Relaxed crystal structures

Hf(CN2)2 (Pbcn), relaxed in r2SCAN:
{"group": "Pbcn", "cell": {"a": 9.212, "b": 8.261, "c": 5.942}, "sites": [["Hf", "4c", 0, 0.1127, 0.25], ["C", "8d", 0.2353, 0.1453, 0.612], ["N", "8d", 0.1209, 0.0743, 0.5609], ["N", "8d", 0.1548, 0.2863, 0.1579]]}

CdCN2 (R-3m), relaxed in r2SCAN:
{"group": "R-3m", "cell": {"a": 3.546, "c": 14.538}, "sites": [["Cd", "3a", 0, 0, 0], ["C", "3b", 0, 0, 0.5], ["N", "6c", 0, 0, 0.4156]]}

Ge2(CN2)N2 (Pbca), relaxed in r2SCAN:
{"group": "Pbca", "cell": {"a": 13.894, "b": 5.739, "c": 5.14}, "sites": [["Ge", "8c", 0.1981, 0.9063, 0.9508], ["C", "4a", 0, 0, 0], ["N", "8c", 0.0743, 0.9841, 0.8772], ["N", "8c", 0.2226, 0.8769, 0.2986]]}

Sn(CN2)2 (Pbcn), relaxed in r2SCAN:
{"group": "Pbcn", "cell": {"a": 9.235, "b": 7.729, "c": 5.858}, "sites": [["Sn", "4c", 0, 0.1136, 0.25], ["C", "8d", 0.2428, 0.1408, 0.5973], ["N", "8d", 0.1199, 0.0797, 0.5577], ["N", "8d", 0.1376, 0.3086, 0.1283]]}

B25C6N25 (Imm2), relaxed in r2SCAN:
{"group": "Imm2", "cell": {"a": 17.478, "b": 13.712, "c": 4.321}, "sites": [["C", "2a", 0, 0, 0.99], ["C", "2a", 0, 0, 0.3273], ["C", "4c", 0.0697, 0, 0.4998], ["C", "4c", 0.0695, 0, 0.8266], ["B", "4c", 0.143, 0, 0.0106], ["N", "4c", 0.1406, 0, 0.3463], ["B", "4c", 0.2131, 0, 0.5162], ["N", "4c", 0.2145, 0, 0.8484], ["B", "4c", 0.2859, 0, 0.0148], ["N", "4c", 0.2846, 0, 0.3481], ["B", "4c", 0.3566, 0, 0.5147], ["N", "4c", 0.3571, 0, 0.8481], ["B", "4c", 0.4286, 0, 0.0147], ["N", "4c", 0.4283, 0, 0.3482], ["B", "2b", 0, 0.5, 0.0147], ["N", "2b", 0, 0.5, 0.3482], ["B", "4d", 0, 0.2489, 0.3474], ["N", "4d", 0, 0.2495, 0.6806], ["B", "8e", 0.0714, 0.249, 0.8472], ["N", "8e", 0.0714, 0.2492, 0.1806], ["B", "8e", 0.1428, 0.2494, 0.3471], ["N", "8e", 0.1429, 0.2494, 0.6805], ["B", "8e", 0.2143, 0.2498, 0.847], ["N", "8e", 0.2143, 0.2497, 0.1805]]}

In2(CN2)3 (P63/mcm), relaxed in r2SCAN:
{"group": "P6_3/mcm", "cell": {"a": 6.019, "c": 9.777}, "sites": [["In", "4d", "1/3", "2/3", 0], ["C", "6g", 0.3819, 0, 0.25], ["N", "12k", 0.3815, 0, 0.125]]}

In2(CN2)3 (Im-3), relaxed in r2SCAN:
{"group": "Im-3", "cell": {"a": 8.187}, "sites": [["In", "8c", 0.25, 0.25, 0.25], ["C", "12d", 0, 0.311, 0], ["N", "24g", 0, 0.3107, 0.1495]]}

In2(CN2)3 (P6322), relaxed in r2SCAN:
{"group": "P6_322", "cell": {"a": 6.087, "c": 9.628}, "sites": [["In", "2b", 0, 0, 0.25], ["In", "2c", "1/3", "2/3", 0.25], ["C", "6g", 0.3087, 0, 0], ["N", "12i", 0.2728, 0.9383, 0.1222]]}

ZnCN2 (P42/mmc), relaxed in r2SCAN:
{"group": "P4_2/mmc", "cell": {"a": 3.334, "c": 9.288}, "sites": [["Zn", "2e", 0, 0, 0.25], ["C", "2c", 0, 0.5, 0], ["N", "4i", 0, 0.5, 0.1316]]}

ZnCN2 (P42/mmc), no spin, relaxed in r2SCAN:
{"group": "P4_2/mmc", "cell": {"a": 3.335, "c": 9.288}, "sites": [["Zn", "2e", 0, 0, 0.25], ["C", "2c", 0, 0.5, 0], ["N", "4i", 0, 0.5, 0.1316]]}

ZnCN2 (P4122), relaxed in r2SCAN:
{"group": "P4_122", "cell": {"a": 3.333, "c": 18.266}, "sites": [["Zn", "4c", 0.0991, 0.0991, 0.375], ["C", "4a", 0, 0.4038, 0], ["N", "8d", 0.0964, 0.4032, 0.0646]]}
